Relaxed structures from a DFT study of these cases:
- an O vacancy near the interface of amorphous SiO2 on amorphous InGaZnO4
- an O vacancy with added H near the interface of amorphous SiO2 on amorphous InGaZnO4

They can include metastable forms and reference structures, such as a clean host or a free molecule. Learned potentials proposed many of the starting structures, and made any amorphous part.

A periodic cell (Ga20HIn20O149Si35Zn20, charge +2, net moment 1 μB), relaxed in HSE06:
245
Lattice="11 0 0 0 11 0 0 0 26.3236" pbc="T T T"
O 6.828 4.585 0.022
Si 9.236 10.161 0.105
O 7.547 10.026 0.217
O 6.63 1.947 0.424
O 4.545 10.379 0.355
O 9.672 0.621 0.474
O 1.529 7.541 0.521
Zn 8.756 2.23 0.647
O 4.575 3.835 0.553
Zn 0.424 5.872 0.571
O 2.029 2.61 0.704
Ga 6.211 0.214 0.761
O 1.842 10.485 0.77
In 5.384 5.852 0.927
O 9.538 6.082 1.081
O 6.749 7.433 1.133
O 9.942 9.109 1.153
Ga 0.803 8.921 1.824
Zn 2.928 3.996 1.91
In 8.684 7.646 2.038
In 1.677 1.14 2.135
O 8.999 3.272 2.251
O 0.987 4.88 2.26
Zn 4.409 9.597 2.441
O 6.027 10.989 2.556
O 4.277 5.536 2.676
O 2.416 8.61 2.834
Ga 10.582 3.808 2.944
O 0.562 10.479 3.111
O 3.331 0.083 3.154
O 5.976 3.076 3.198
O 10.716 7.654 3.171
O 3.072 2.67 3.333
O 0.425 2.247 3.46
Zn 7.802 2.677 3.61
Zn 3.45 7.127 3.569
In 4.862 1.415 3.748
Ga 5.516 4.712 3.841
O 8.051 8.706 3.8
Zn 0.657 6.102 3.904
O 4.929 8.376 3.913
O 7.024 5.797 4.04
Ga 2.095 10.04 4.118
Zn 7.204 10.474 4.075
O 8.422 0.971 4.398
O 10.173 4.771 4.561
Zn 6.565 7.59 4.604
In 10.561 0.754 4.651
O 2.307 6.329 4.931
In 9.854 8.366 4.928
Ga 2.441 2.386 5.045
O 5.613 0.031 5.287
O 1.788 0.685 5.332
O 4.769 4.892 5.514
O 2.596 9.141 5.649
O 4.279 2.27 5.688
O 7.26 3.345 5.664
In 8.239 5.246 5.668
Zn 4.706 9.256 5.745
O 10.771 9.973 5.747
O 1.801 3.739 6.133
Ga 3.07 5.107 6.203
O 0.147 7.189 6.226
O 10.175 2.019 6.315
Zn 10.807 3.867 6.276
O 8.541 7.322 6.271
In 8.036 1.501 6.501
Ga 1.887 7.66 6.5
O 6.011 7.957 6.578
Ga 5.551 3.61 6.709
Ga 4.639 0.851 6.892
O 8.184 10.414 6.903
In 1.951 10.612 7.228
O 9.454 5.003 7.414
O 3.099 6.526 7.402
Ga 7.537 8.723 7.426
Zn 10.014 10.044 7.541
O 4.2 10.149 7.478
O 6.064 1.815 7.603
O 6.552 5.012 7.697
Ga 10.055 6.852 7.698
O 2.957 1.326 7.851
O 3.96 4.014 7.896
Zn 5.278 6.681 7.915
O 1.662 8.702 8.227
Zn 10.426 1.84 8.36
O 8.539 2.405 8.395
Ga 2.493 2.95 8.447
O 0.309 0.123 8.461
O 9.287 8.413 8.497
O 0.677 3.337 8.749
Ga 7.908 4.126 8.695
O 0.401 6.261 8.918
O 6.794 9.201 9.071
Ga 6.471 1.507 9.435
In 2.368 6.996 9.431
O 4.44 7.569 9.515
In 4.747 9.599 9.454
Ga 10.839 4.71 9.679
Zn 4.775 4.085 9.77
O 6.551 3.331 9.941
O 4.981 0.572 9.976
Zn 0.972 9.59 9.96
O 8.999 4.851 10.068
In 8.454 9.748 10.219
O 3.149 2.876 10.257
O 7.742 0.686 10.468
O 3.555 5.493 10.606
O 2.836 9.999 10.738
O 6.531 6.337 10.806
O 10.383 10.209 10.862
In 3.258 0.984 11.101
O 1.437 7.845 11.193
H 7.099 7.987 11.326
O 0.602 4.813 11.381
Ga 4.848 6.6 11.415
O 9.864 2.256 11.504
Zn 2.45 4.141 11.532
Ga 7.996 5.569 11.501
In 7.845 2.315 11.819
O 7.61 8.67 11.815
Ga 10.673 0.663 11.952
O 1.386 1.352 12.128
O 4.697 8.291 12.232
O 5.854 2.088 12.312
Zn 10.613 3.64 12.628
In 0.502 6.622 12.586
O 7.699 4.223 12.677
In 2.7 8.886 12.672
O 4.715 5.435 13.111
O 3.759 0.79 13.189
Zn 8.536 7.643 13.194
O 9.775 10.74 13.435
Si 5.304 1.188 13.538
O 2.575 3.979 13.476
O 2.39 6.676 13.462
O 10.339 8.13 13.57
O 6.204 10.753 13.625
O 10.275 5.327 13.678
Ga 5.628 8.947 13.695
O 1.276 9.886 13.782
Si 3.288 5.403 13.943
In 6.115 3.954 14.023
In 2.034 1.9 14.069
O 8.338 1.967 14.12
Si 10.746 9.605 14.145
O 10.967 2.527 14.173
Zn 7.984 0.102 14.31
O 6.96 7.868 14.411
O 4.06 9.085 14.672
O 5.406 2.186 14.787
Si 9.607 2.414 15.046
Si 9.866 5.316 15.261
O 6.439 5.351 15.408
O 3.547 5.472 15.521
O 8.796 6.512 15.514
O 9.23 3.877 15.634
Si 7.177 6.716 15.626
O 10.286 9.738 15.714
O 2.242 1.92 16.026
O 0.198 5.554 16.118
O 9.905 1.334 16.211
Si 4.092 9.6 16.223
O 5.426 10.527 16.322
O 7.943 10.734 16.446
O 2.784 10.425 16.628
Si 9.59 10.828 16.691
O 6.738 7.391 17.015
O 4.497 3.617 17.065
Si 3.71 5.013 17.066
Si 2.532 0.924 17.231
O 4.313 8.393 17.245
Si 6.55 0.102 17.314
O 6.368 1.69 17.514
O 2.215 4.924 17.689
Si 0.678 5.432 17.655
Si 5.393 7.407 17.929
Si 5.013 2.446 18.032
O 4.629 5.995 17.968
O 3.839 1.339 18.106
O 9.99 10.622 18.216
O 1.295 0.868 18.255
O 0.559 6.928 18.267
O 10.693 4.438 18.469
O 6.567 10.39 18.751
Si 10.946 0.637 19.078
O 10.097 1.994 19.253
O 5.884 7.956 19.377
O 5.358 3.076 19.477
O 2.566 8.011 19.6
Si 1.104 7.33 19.724
Si 10.383 3.497 19.751
Si 5.908 9.496 19.934
O 4.351 9.838 20.224
O 0.274 0.002 20.506
O 3.126 4.068 20.46
O 0.146 8.378 20.493
O 9.125 4.025 20.634
O 1.232 5.972 20.57
O 0.676 3.438 20.712
Si 4.696 3.849 20.717
Si 3.317 8.757 20.828
O 5.322 5.331 20.925
Si 1.747 4.556 21.117
O 6.665 9.746 21.321
Si 0.613 9.681 21.352
O 4.031 7.613 21.73
O 2.193 9.544 21.678
O 4.898 2.985 22.059
Si 5.016 6.392 22.103
Si 8.789 3.97 22.215
O 7.487 3.072 22.506
O 6.433 7.023 22.503
O 1.894 4.756 22.706
O 8.53 5.457 22.825
O 8.874 8.081 22.844
O 10.854 9.776 22.755
Si 6.751 10.393 22.82
O 6.069 0.852 22.902
Si 6.081 2.45 23.01
O 10.089 3.447 23.014
O 8.345 10.644 23.041
Si 7.87 6.879 23.179
O 4.359 5.557 23.352
Si 9.421 9.507 23.402
Si 2.903 5.079 23.907
O 6.113 9.458 23.959
O 5.75 2.928 24.526
Si 10.497 3.487 24.579
O 0.666 2.392 24.799
O 2.925 3.707 24.78
O 2.387 6.364 24.767
O 7.643 6.875 24.801
O 9.603 9.501 25.001
O 2.819 9.131 25.118
O 2.916 0.958 25.187
O 10.839 4.974 25.185
Si 2.163 2.413 25.416
O 9.082 3.228 25.366
In 6.325 8.392 25.638
Si 2.751 7.614 25.735
In 8.682 5.299 25.755
Si 3.017 10.517 25.964
Si 5.882 3.266 26.094
O 4.315 7.359 26.233

A periodic cell (Ga20HIn20O149Si35Zn20, charge +2, net moment 1 μB), relaxed in HSE06:
245
Lattice="11 0 0 0 11 0 0 0 26.3236" pbc="T T T"
O 6.877 4.565 0.03
Si 9.313 10.1 0.077
O 4.713 10.328 0.099
O 7.621 9.985 0.181
O 9.763 0.567 0.402
O 6.714 1.916 0.429
Zn 8.851 2.169 0.535
O 1.572 7.504 0.52
O 4.641 3.781 0.577
Zn 0.446 5.835 0.552
Ga 6.268 0.173 0.707
O 2.146 2.515 0.724
O 2.072 10.433 0.82
In 5.399 5.826 0.907
O 9.546 6.069 1.007
O 6.665 7.478 1.115
O 10.01 9.077 1.159
Zn 3.022 3.893 1.944
In 8.635 7.635 1.866
Ga 0.941 8.79 1.863
O 9.108 3.233 2.139
In 1.889 1.033 2.185
O 1.081 4.772 2.18
O 6.053 10.844 2.486
O 4.339 5.46 2.683
Zn 4.601 9.451 2.657
Ga 10.723 3.649 2.843
O 2.726 8.514 2.831
O 0.006 7.549 3.09
O 0.738 10.305 3.144
O 6.037 2.897 3.226
O 3.498 10.995 3.34
O 0.503 2.078 3.371
Zn 7.887 2.501 3.379
O 3.174 2.591 3.443
Zn 3.688 7.049 3.729
O 8.185 8.594 3.657
Ga 5.569 4.569 3.796
Zn 0.849 5.962 3.835
Zn 7.425 10.352 3.823
O 7.03 5.676 3.934
In 5.027 1.267 3.994
Ga 2.248 9.878 4.137
O 8.57 0.894 4.234
O 5.146 8.301 4.235
O 10.374 4.582 4.48
In 10.648 0.657 4.649
Zn 6.857 7.47 4.809
In 9.989 8.213 4.768
O 2.429 6.206 4.954
Ga 2.536 2.254 5.143
In 8.439 4.993 5.34
O 6.199 10.991 5.266
O 1.732 0.617 5.427
O 4.784 4.645 5.469
O 7.316 3.244 5.664
O 2.618 9.085 5.715
O 10.474 9.904 5.749
O 4.232 1.934 5.913
O 8.636 6.996 5.853
Zn 5.081 9.423 5.91
O 0.229 7.086 6.139
In 7.916 1.278 6.332
O 10.107 1.91 6.308
O 1.863 3.612 6.261
Zn 10.868 3.699 6.266
Ga 3.153 5.007 6.265
Ga 1.949 7.567 6.492
Ga 5.673 3.575 6.73
O 6.215 8.023 6.89
O 9.448 4.829 7.31
In 1.988 10.546 7.252
O 3.174 6.475 7.418
Ga 10.004 6.686 7.482
O 4.252 10.207 7.532
Ga 4.498 1.031 7.617
O 6.117 1.903 7.614
Zn 9.982 9.907 7.617
O 8.095 10.575 7.563
O 6.504 4.951 7.782
O 3.98 3.973 7.914
Ga 7.511 8.838 7.901
Zn 5.303 6.662 8.005
O 1.637 8.665 8.21
O 2.762 1.301 8.28
Zn 10.393 1.727 8.307
O 9.214 8.165 8.296
O 8.502 2.277 8.448
O 0.311 0.021 8.455
Ga 2.428 3.087 8.497
Ga 7.989 4.088 8.575
O 0.6 3.295 8.824
O 0.381 6.215 8.786
Ga 6.845 1.522 9.352
In 2.277 7.031 9.406
O 4.386 7.647 9.496
O 6.842 9.055 9.631
In 4.76 9.638 9.623
O 5.074 0.714 9.671
Ga 10.799 4.744 9.664
Zn 4.962 4.204 9.784
O 6.715 3.298 10.003
O 8.95 4.978 9.953
Zn 0.918 9.645 9.964
O 3.244 3.088 10.279
O 3.341 5.688 10.644
O 6.121 5.859 10.577
O 2.874 10.12 10.715
O 7.629 0.757 10.844
In 8.291 9.823 10.85
O 10.286 10.335 10.828
In 3.184 1.134 10.874
Ga 7.832 5.907 11.137
O 1.398 8.019 11.18
Ga 4.716 6.751 11.309
O 9.785 2.495 11.445
O 0.552 4.977 11.363
Zn 2.435 4.265 11.554
Ga 10.616 0.879 11.812
In 7.768 2.624 11.823
O 1.315 1.577 11.968
O 4.759 8.441 12.1
O 5.808 2.542 12.516
In 0.438 6.782 12.542
Zn 10.745 3.73 12.598
O 7.676 4.696 12.656
In 2.755 9.016 12.696
O 7.621 9.333 12.776
O 3.666 1.029 12.957
O 4.565 5.612 13.139
H 8.466 4.888 13.193
O 9.921 0.006 13.367
Si 5.131 1.432 13.546
O 2.411 4.155 13.496
O 2.266 6.865 13.534
O 10.373 8.332 13.519
Ga 5.777 9.118 13.549
O 6.008 0.059 13.611
O 10.117 5.474 13.634
Zn 7.948 0.155 13.78
Zn 8.527 7.947 13.796
O 1.347 10.091 13.759
In 1.986 1.955 13.989
O 8.277 2.078 13.994
Si 3.143 5.566 13.976
O 10.925 2.646 14.148
In 5.773 4.093 14.058
Si 10.809 9.82 14.081
O 6.691 7.749 14.535
O 4.109 9.22 14.508
O 4.966 2.353 14.839
Si 9.532 2.484 14.967
Si 9.797 5.397 15.248
O 9.148 3.959 15.548
O 6.481 5.203 15.516
O 3.484 5.549 15.546
O 8.701 6.601 15.492
O 10.248 9.87 15.615
Si 7.039 6.654 15.712
O 2.128 1.917 15.951
O 0.117 5.634 16.106
Si 4.097 9.648 16.095
O 9.793 1.433 16.151
O 5.405 10.574 16.273
O 2.775 10.441 16.532
O 7.896 10.745 16.458
Si 9.51 10.915 16.625
Si 2.499 0.935 17.148
O 4.447 3.704 17.106
Si 3.605 5.056 17.095
O 4.31 8.386 17.058
O 6.687 7.245 17.15
Si 6.52 0.156 17.267
O 6.333 1.752 17.429
Si 0.596 5.463 17.649
O 2.098 4.876 17.657
Si 5.277 7.44 17.937
O 3.808 1.37 18.008
Si 4.981 2.477 17.991
O 4.433 6.076 18.034
O 9.978 10.679 18.13
O 1.292 0.875 18.208
O 0.568 6.957 18.263
O 10.576 4.501 18.451
O 6.474 10.483 18.729
Si 10.935 0.656 19.021
O 10.092 2.02 19.218
O 5.739 8.055 19.358
O 5.346 3.037 19.464
O 2.579 8.086 19.584
Si 10.335 3.524 19.729
Si 1.14 7.353 19.714
Si 5.853 9.588 19.92
O 4.318 9.94 20.302
O 0.255 10.992 20.44
O 3.115 3.981 20.454
O 1.33 5.991 20.544
O 0.148 8.364 20.486
O 9.095 4.039 20.647
O 0.647 3.486 20.655
Si 4.692 3.822 20.702
Si 3.309 8.805 20.848
O 5.259 5.333 20.873
Si 1.758 4.545 21.093
Si 0.59 9.692 21.32
O 6.693 9.787 21.269
O 4.028 7.639 21.723
O 2.16 9.557 21.693
O 4.944 2.997 22.061
Si 4.995 6.392 22.067
Si 8.808 3.952 22.238
O 6.444 6.967 22.435
O 7.53 3.023 22.528
O 1.893 4.709 22.689
O 10.812 9.796 22.707
O 8.87 8.041 22.826
Si 6.742 10.374 22.794
O 6.065 0.834 22.91
O 8.527 5.414 22.919
Si 6.107 2.431 23.018
O 10.149 3.438 22.979
O 8.324 10.606 23.09
Si 7.845 6.863 23.185
O 4.344 5.558 23.32
Si 9.416 9.467 23.395
Si 2.9 5.056 23.889
O 6.08 9.382 23.86
O 5.789 2.904 24.538
Si 10.547 3.474 24.548
O 2.357 6.342 24.732
O 0.706 2.385 24.829
O 2.95 3.698 24.79
O 7.588 6.888 24.8
O 9.67 9.413 24.982
O 2.944 0.922 25.134
O 2.827 9.095 25.079
O 10.869 4.961 25.158
O 9.108 3.214 25.292
Si 2.216 2.377 25.424
In 6.218 8.435 25.612
In 8.698 5.287 25.66
Si 2.76 7.581 25.696
Si 3.127 10.481 25.901
Si 5.948 3.233 26.107
O 4.317 7.293 26.169

A periodic cell (Ga20HIn20O149Si35Zn20, charge +1), relaxed in HSE06:
245
Lattice="11 0 0 0 11 0 0 0 26.3236" pbc="T T T"
O 6.876 4.562 0.032
Si 9.309 10.1 0.077
O 4.711 10.327 0.097
O 7.618 9.982 0.18
O 9.752 0.57 0.399
O 6.708 1.913 0.425
O 1.573 7.5 0.525
Zn 8.839 2.17 0.573
O 4.638 3.783 0.573
Zn 0.45 5.83 0.57
Ga 6.263 0.17 0.711
O 2.147 2.519 0.726
O 2.067 10.441 0.817
In 5.401 5.821 0.924
O 9.55 6.064 1.019
O 6.688 7.457 1.111
O 10.01 9.075 1.152
In 8.653 7.631 1.892
Ga 0.934 8.788 1.878
Zn 3.008 3.899 1.959
In 1.873 1.038 2.189
O 9.075 3.243 2.166
O 1.065 4.774 2.197
O 6.044 10.843 2.485
O 4.324 5.459 2.686
Zn 4.585 9.457 2.667
O 2.695 8.518 2.84
Ga 10.694 3.661 2.865
O 10.972 7.548 3.093
O 0.721 10.311 3.138
O 6.007 2.906 3.213
O 3.484 10.994 3.331
O 0.467 2.076 3.355
Zn 7.862 2.535 3.442
O 3.144 2.584 3.437
Zn 3.661 7.051 3.733
O 8.176 8.611 3.661
Ga 5.556 4.574 3.809
Zn 7.403 10.363 3.845
O 7.018 5.681 3.943
Zn 0.82 5.965 3.869
In 5.008 1.272 3.993
Ga 2.225 9.898 4.149
O 5.126 8.296 4.217
O 8.552 0.901 4.256
O 10.347 4.596 4.495
In 10.633 0.672 4.659
Zn 6.837 7.481 4.811
In 9.974 8.226 4.785
O 2.413 6.214 4.96
Ga 2.522 2.267 5.151
O 6.155 10.982 5.258
O 1.727 0.618 5.408
In 8.414 5.017 5.385
O 4.765 4.654 5.475
O 7.296 3.251 5.629
O 2.619 9.088 5.716
O 10.524 9.905 5.749
O 4.22 1.949 5.902
O 8.612 7.027 5.856
Zn 5.037 9.421 5.904
O 0.217 7.093 6.147
O 1.84 3.633 6.229
O 10.107 1.927 6.316
Zn 10.854 3.724 6.307
Ga 3.134 5.013 6.283
In 7.926 1.319 6.358
Ga 1.937 7.581 6.512
Ga 5.652 3.588 6.741
O 6.192 8.021 6.859
O 9.438 4.86 7.325
In 1.964 10.554 7.254
O 3.153 6.481 7.427
Ga 10.014 6.697 7.515
O 4.23 10.215 7.532
O 8.116 10.566 7.486
Ga 4.471 1.039 7.61
O 6.098 1.907 7.596
Zn 9.992 9.912 7.613
O 6.511 4.974 7.749
Ga 7.5 8.847 7.846
O 3.959 3.977 7.919
Zn 5.328 6.665 8.035
O 2.733 1.319 8.229
O 1.628 8.671 8.215
Zn 10.37 1.746 8.336
O 9.201 8.184 8.289
O 8.476 2.319 8.433
O 0.296 0.04 8.453
Ga 2.417 3.086 8.538
Ga 7.952 4.132 8.651
O 0.583 3.32 8.815
O 0.38 6.218 8.803
Ga 6.784 1.564 9.349
In 2.286 7.025 9.424
O 4.388 7.65 9.493
O 6.817 9.114 9.554
In 4.738 9.648 9.624
O 5.031 0.736 9.664
Ga 10.769 4.756 9.692
Zn 4.93 4.253 9.842
O 6.668 3.324 9.991
O 8.934 4.999 10.001
Zn 0.927 9.643 9.994
O 3.217 3.067 10.299
O 3.403 5.654 10.619
O 6.19 5.887 10.585
In 8.293 9.874 10.747
O 2.872 10.12 10.728
O 7.626 0.801 10.782
O 10.293 10.357 10.817
In 3.195 1.128 10.953
O 1.402 7.987 11.173
Ga 7.903 6.07 11.254
Ga 4.77 6.744 11.317
O 0.556 4.977 11.373
O 9.796 2.48 11.454
Zn 2.424 4.283 11.555
In 7.77 2.631 11.817
Ga 10.627 0.869 11.857
O 1.329 1.55 12.003
O 4.76 8.444 12.097
O 5.798 2.515 12.492
Zn 10.711 3.74 12.62
In 0.386 6.784 12.562
O 7.569 9.47 12.647
O 7.645 4.615 12.69
In 2.759 8.952 12.72
O 3.666 1.046 13.03
Zn 8.397 7.734 13.013
O 4.566 5.62 13.124
H 8.413 4.811 13.252
O 9.932 10.975 13.381
O 2.425 4.15 13.494
O 2.254 6.844 13.521
O 10.249 8.285 13.473
Ga 5.814 9.136 13.536
Si 5.149 1.46 13.582
O 5.996 0.078 13.693
Zn 7.957 0.13 13.745
O 10.148 5.411 13.673
O 1.305 9.943 13.759
In 1.991 2.009 14.017
O 8.289 2.045 13.996
In 5.843 4.136 14.038
Si 3.152 5.562 13.97
O 10.927 2.606 14.144
Si 10.752 9.725 14.072
O 6.848 7.76 14.365
O 4.147 9.187 14.523
O 5.017 2.421 14.848
Si 9.539 2.447 14.976
Si 9.81 5.367 15.285
O 6.467 5.319 15.485
O 3.483 5.55 15.54
O 9.162 3.914 15.571
O 8.767 6.553 15.609
Si 7.137 6.741 15.623
O 10.255 9.818 15.624
O 2.144 1.994 15.984
O 0.172 5.549 16.11
Si 4.098 9.661 16.093
O 9.815 1.388 16.152
O 5.414 10.565 16.313
O 2.782 10.5 16.468
O 7.912 10.723 16.501
Si 9.528 10.867 16.622
O 6.671 7.432 17
Si 2.515 0.968 17.14
O 4.481 3.713 17.113
Si 3.656 5.075 17.084
O 4.232 8.427 17.108
Si 6.541 0.154 17.284
O 6.356 1.754 17.43
O 2.165 4.915 17.7
Si 0.637 5.433 17.651
Si 5.308 7.491 17.868
O 3.827 1.378 18.01
Si 5.006 2.479 17.986
O 4.53 6.091 17.985
O 10.017 10.644 18.129
O 1.319 0.875 18.213
O 0.548 6.928 18.269
O 10.64 4.453 18.466
O 6.483 10.521 18.766
Si 10.96 0.629 19.013
O 10.109 1.985 19.236
O 5.787 8.059 19.313
O 5.361 3.025 19.47
O 2.567 8.046 19.588
Si 10.369 3.488 19.738
Si 1.123 7.325 19.715
Si 5.861 9.577 19.912
O 4.316 9.902 20.289
O 0.291 10.968 20.435
O 3.131 3.993 20.465
O 0.142 8.342 20.495
O 9.123 4.013 20.648
O 1.304 5.967 20.557
O 0.67 3.446 20.686
Si 4.708 3.81 20.703
Si 3.311 8.769 20.837
O 5.294 5.312 20.884
Si 1.764 4.531 21.103
Si 0.601 9.668 21.319
O 6.679 9.764 21.279
O 4.04 7.609 21.71
O 2.169 9.517 21.698
O 4.947 2.98 22.063
Si 5.013 6.374 22.068
Si 8.818 3.939 22.235
O 6.453 6.964 22.444
O 7.535 3.016 22.526
O 1.902 4.707 22.698
O 10.822 9.79 22.706
O 8.883 8.034 22.826
Si 6.744 10.361 22.796
O 6.073 0.824 22.919
O 8.537 5.408 22.898
Si 6.113 2.422 23.019
O 10.147 3.426 22.997
O 8.33 10.597 23.076
Si 7.859 6.853 23.182
O 4.357 5.546 23.324
Si 9.423 9.463 23.391
Si 2.911 5.052 23.894
O 6.091 9.374 23.872
O 5.794 2.904 24.537
Si 10.547 3.469 24.565
O 2.373 6.339 24.738
O 0.709 2.382 24.835
O 2.957 3.692 24.791
O 7.607 6.875 24.798
O 9.669 9.418 24.979
O 2.947 0.922 25.133
O 2.827 9.091 25.085
O 10.872 4.957 25.168
O 9.114 3.208 25.318
Si 2.22 2.375 25.428
In 6.234 8.423 25.621
In 8.7 5.281 25.68
Si 2.764 7.579 25.707
Si 3.126 10.481 25.905
Si 5.945 3.232 26.107
O 4.322 7.294 26.184

A periodic cell (Ga20In20O150Si35Zn20), relaxed in r2SCAN:
245
Lattice="11 0 0 0 11 0 0 0 26.3236" pbc="T T T"
O 6.879 4.543 0.007
O 4.787 10.301 0
O 7.629 9.935 0.142
Si 9.323 10.03 0.111
O 9.772 0.509 0.394
O 6.735 1.873 0.356
O 4.637 3.74 0.542
O 1.537 7.484 0.513
Zn 8.884 2.116 0.598
Zn 0.456 5.764 0.616
Ga 6.309 0.145 0.71
O 2.176 2.504 0.717
O 2.167 10.446 0.813
In 5.367 5.79 0.898
O 9.548 6.035 0.966
O 6.561 7.493 1.187
O 9.977 9.006 1.214
In 8.576 7.527 1.88
Ga 0.95 8.655 1.941
Zn 3.009 3.861 1.999
O 9.09 3.253 2.119
In 1.999 0.994 2.206
O 1.103 4.726 2.203
O 6.144 10.697 2.462
O 4.335 5.375 2.677
Zn 4.751 9.267 2.733
O 2.836 8.387 2.808
Ga 10.723 3.589 2.855
O 6.033 2.777 3.049
O 0.061 7.426 3.125
O 0.827 10.176 3.141
O 0.472 1.967 3.237
O 3.639 10.87 3.315
O 3.167 2.487 3.437
Zn 7.931 2.483 3.429
Ga 5.626 4.442 3.714
O 8.191 8.426 3.681
Zn 3.723 6.936 3.809
Zn 7.584 10.226 3.757
O 7.09 5.539 3.937
In 5.18 1.125 3.986
Zn 0.862 5.848 3.973
O 8.676 0.778 4.073
Ga 2.372 9.78 4.111
O 5.22 8.141 4.339
O 10.396 4.498 4.487
In 10.733 0.546 4.581
In 10.002 8.089 4.804
Zn 6.921 7.304 4.898
O 2.497 6.061 5.023
Ga 2.668 2.136 5.194
O 6.385 10.8 5.237
O 1.818 0.49 5.364
O 7.407 2.917 5.374
O 4.852 4.459 5.379
In 8.347 4.818 5.545
O 2.627 8.928 5.663
O 10.154 9.888 5.725
O 4.385 1.784 5.867
O 8.665 6.856 5.893
Zn 5.251 9.287 5.994
O 0.285 7.004 6.132
In 8.065 1.042 6.243
O 10.229 1.798 6.232
Zn 10.962 3.615 6.214
O 1.957 3.492 6.297
Ga 3.312 4.888 6.323
Ga 5.753 3.294 6.581
Ga 2.028 7.436 6.554
O 6.296 7.897 7.09
In 2.174 10.408 7.224
O 9.651 4.677 7.308
O 6.896 4.597 7.356
O 6.291 1.692 7.51
O 3.31 6.364 7.486
Ga 10.067 6.575 7.501
O 4.324 10.073 7.482
Zn 10.04 9.805 7.649
Ga 4.649 0.856 7.719
O 4.133 3.787 7.794
O 8.037 10.572 7.855
O 1.713 8.543 8.146
O 2.866 1.222 8.172
Zn 10.607 1.645 8.237
Ga 7.538 8.747 8.158
Zn 5.277 6.68 8.264
O 9.293 8.109 8.275
O 8.73 2.081 8.389
O 0.431 10.901 8.356
Ga 2.502 2.984 8.471
Ga 8.099 3.829 8.54
O 0.425 6.116 8.784
O 0.68 3.212 8.913
Ga 7.191 1.104 9.168
In 2.277 7.001 9.488
O 5.247 0.589 9.596
Zn 5.082 3.816 9.623
Ga 10.764 4.686 9.703
O 4.362 7.719 9.707
O 8.863 4.976 9.846
O 6.85 2.989 9.851
O 5.852 5.565 9.902
O 7.016 8.96 9.913
Zn 1.106 9.855 9.99
In 4.955 9.604 10.087
O 3.361 3.116 10.191
O 7.767 0.461 10.833
O 3.186 5.746 10.849
Ga 7.427 5.469 10.945
O 2.93 10.333 10.934
O 10.604 10.682 10.912
O 1.378 8.176 11.032
In 8.771 9.651 11.02
In 3.502 1.302 11.159
Ga 4.824 6.625 11.335
O 0.352 5.064 11.437
O 9.71 2.622 11.456
Zn 2.212 4.177 11.508
O 9.354 7.747 11.635
Ga 10.895 1.268 11.758
In 7.629 2.29 11.79
O 1.545 2.114 11.852
O 6.684 6.809 11.944
O 5.436 1.962 12.108
O 4.617 8.562 12.22
O 7.516 4.285 12.44
In 0.184 7.052 12.375
Zn 10.077 4.152 12.614
In 2.532 8.939 12.69
Zn 8.112 7.477 13.041
O 4.537 5.655 13.13
O 8.994 9.96 13.307
O 2.138 6.853 13.377
O 0.148 0.582 13.546
O 3.479 0.993 13.471
O 2.421 4.173 13.5
Si 5.054 1.375 13.586
O 0.535 8.969 13.577
O 9.749 5.933 13.69
O 5.918 10.916 13.704
Ga 5.375 9.112 13.793
In 6.029 4.357 13.935
Si 3.062 5.616 13.877
O 8.295 1.921 13.981
In 1.7 2.213 14.034
Si 10.505 10.15 13.965
O 10.713 3.149 14.181
Zn 7.747 0.089 14.265
O 6.848 8.19 14.458
O 5.486 2.502 14.638
O 3.768 9.187 14.727
Si 9.362 2.7 14.949
Si 9.522 5.598 15.283
O 8.743 4.157 15.421
O 6.26 5.692 15.406
O 3.329 5.742 15.479
O 10.167 10.212 15.579
Si 6.981 7.058 15.693
O 8.588 6.815 15.834
O 1.974 2.233 16.027
O 10.91 5.586 16.105
O 9.65 1.738 16.233
Si 3.808 9.801 16.248
O 5.204 10.65 16.321
O 7.768 10.925 16.419
Si 9.41 0.182 16.616
O 2.531 10.71 16.566
O 4.407 3.827 16.961
Si 3.52 5.172 16.97
O 6.379 7.752 17.005
Si 2.305 1.215 17.189
Si 6.366 0.235 17.27
O 6.195 1.828 17.419
O 3.947 8.648 17.353
O 2.035 4.922 17.596
Si 0.512 5.476 17.598
Si 4.875 2.636 17.933
O 4.356 6.187 17.934
Si 5.06 7.628 17.94
O 3.655 1.58 18.035
O 9.828 10.858 18.124
O 0.541 6.972 18.241
O 1.119 1.143 18.284
O 10.528 4.531 18.483
O 6.38 10.537 18.723
Si 10.776 0.788 19.073
O 9.881 2.104 19.371
O 5.304 3.223 19.378
O 5.633 8.093 19.392
Si 1.099 7.355 19.702
O 2.558 8.063 19.652
Si 10.259 3.613 19.787
Si 5.791 9.63 19.936
O 0.139 0.021 20.431
O 3.06 3.991 20.445
O 0.1 8.389 20.446
O 4.265 9.997 20.358
O 1.248 5.997 20.553
O 0.6 3.485 20.671
Si 4.648 3.907 20.671
O 9.086 4.23 20.739
O 5.147 5.437 20.854
Si 3.26 8.846 20.896
Si 1.708 4.555 21.096
Si 0.51 9.718 21.295
O 6.686 9.812 21.254
O 2.082 9.619 21.68
O 3.995 7.724 21.819
O 4.974 3.041 21.993
Si 4.947 6.444 22.102
Si 8.805 3.984 22.316
O 6.435 6.937 22.446
O 7.543 3.009 22.513
O 1.866 4.717 22.687
O 10.745 9.795 22.689
Si 6.703 10.367 22.802
O 6.036 0.842 22.878
O 8.84 8.014 22.862
Si 6.098 2.443 22.986
O 10.157 3.438 23.006
O 8.484 5.39 23.119
O 8.279 10.58 23.157
O 4.317 5.569 23.335
Si 7.791 6.873 23.279
Si 9.385 9.442 23.437
O 6.019 9.345 23.82
Si 2.864 5.067 23.897
O 5.774 2.925 24.497
Si 10.571 3.411 24.583
O 2.301 6.366 24.7
O 0.74 2.322 24.809
O 2.941 3.705 24.778
O 7.521 6.929 24.882
O 9.713 9.356 25.005
O 3.009 0.928 25.101
O 2.825 9.093 25.063
O 10.911 4.891 25.197
O 9.127 3.131 25.308
Si 2.249 2.362 25.428
In 8.703 5.231 25.633
In 6.128 8.466 25.649
Si 2.723 7.582 25.691
Si 3.177 10.482 25.878
Si 5.953 3.203 26.085
O 4.277 7.258 26.142
